Relaxed structures from a DFT study of Ge on Si's site in TiSi2 (Fddd)

They can include metastable forms and reference structures, such as a clean host or a free molecule. Learned potentials proposed many of the starting structures, and made any amorphous part.

A periodic cell (GeSi63Ti32), relaxed in PBEsol:
96
Lattice="0 8.1787 -8.4994 0 -8.1787 -8.4994 -9.5211 8.1787 0" pbc="T T T"
Si -1.189 -0.715 -14.876
Ti -1.19 2.026 -14.876
Si -3.591 3.36 -14.87
Si -5.951 4.796 -14.876
Ti -8.33 6.13 -14.876
Si -8.33 8.88 -14.876
Si -2.38 -1.34 -12.751
Ti 0 -0.003 -12.751
Ti -7.14 4.087 -12.751
Si -9.52 5.422 -12.753
Si -4.759 5.422 -12.751
Si -7.141 6.84 -12.751
Si -7.14 9.511 -12.751
Si -9.519 10.93 -12.752
Si -2.38 1.332 -12.75
Si -4.766 2.748 -12.746
Ti -2.387 4.083 -12.737
Si -1.191 -4.801 -10.628
Ti -1.187 -2.047 -10.629
Si -3.57 -0.712 -10.627
Si -5.95 0.707 -10.626
Si -1.189 0.706 -10.626
Ti -8.331 2.043 -10.626
Ti -3.569 2.043 -10.626
Si -5.95 3.38 -10.626
Si -1.188 3.378 -10.624
Si -8.328 4.797 -10.63
Si -3.572 4.797 -10.622
Ti -5.95 6.133 -10.626
Ti -1.192 6.131 -10.623
Si -8.33 7.468 -10.625
Si -3.57 7.468 -10.627
Si -5.95 8.885 -10.626
Ti -8.33 10.221 -10.626
Si -8.323 12.968 -10.616
Si -2.381 -5.428 -8.5
Si -2.408 -2.744 -8.533
Si -4.766 -1.334 -8.503
Ti -7.14 -0.003 -8.502
Ti -2.381 -0.001 -8.501
Si -9.52 1.331 -8.502
Si -4.759 1.334 -8.503
Si 0.001 1.334 -8.5
Si -7.134 2.748 -8.506
Si -2.38 2.751 -8.501
Ti -9.513 4.082 -8.515
Ti -4.76 4.087 -8.501
Ti 0.001 4.085 -8.499
Si -7.141 5.422 -8.501
Si -2.38 5.422 -8.499
Si -9.52 6.842 -8.501
Si -4.759 6.84 -8.501
Ti -7.14 8.176 -8.501
Ti -2.379 8.175 -8.501
Si -4.76 9.511 -8.501
Si -7.14 10.93 -8.5
Si -7.139 13.603 -8.499
Si -9.52 15.017 -8.501
Ge -1.189 -3.392 -6.376
Ti -3.579 -2.042 -6.38
Si -5.952 -0.711 -6.376
Si -1.189 -0.678 -6.376
Si -3.572 0.71 -6.377
Ti -5.948 2.04 -6.378
Ti -1.189 2.049 -6.376
Si -8.309 3.36 -6.382
Si -3.57 3.378 -6.377
Si -5.949 4.796 -6.377
Si -1.189 4.796 -6.376
Ti -8.321 6.137 -6.373
Ti -3.57 6.13 -6.376
Si -5.948 7.467 -6.377
Si -8.328 8.889 -6.375
Si -3.57 8.88 -6.376
Ti -5.952 10.218 -6.375
Si -8.33 11.557 -6.376
Si -2.38 -1.336 -4.252
Ti -4.76 -0.003 -4.252
Si -2.38 1.334 -4.253
Si -4.761 2.751 -4.252
Ti -7.139 4.087 -4.25
Ti -2.379 4.085 -4.254
Si -4.761 5.424 -4.254
Si -7.134 6.845 -4.25
Ti -9.519 8.177 -4.251
Ti -4.76 8.176 -4.251
Si -9.52 10.93 -4.251
Si -9.492 5.435 -4.22
Si -7.141 9.513 -4.25
Si -1.19 0.706 -2.127
Ti -3.57 2.042 -2.127
Si -5.95 3.376 -2.127
Si -3.576 4.789 -2.137
Ti -5.95 6.132 -2.127
Si -8.329 7.467 -2.126
Ti -4.761 4.087 -0.003
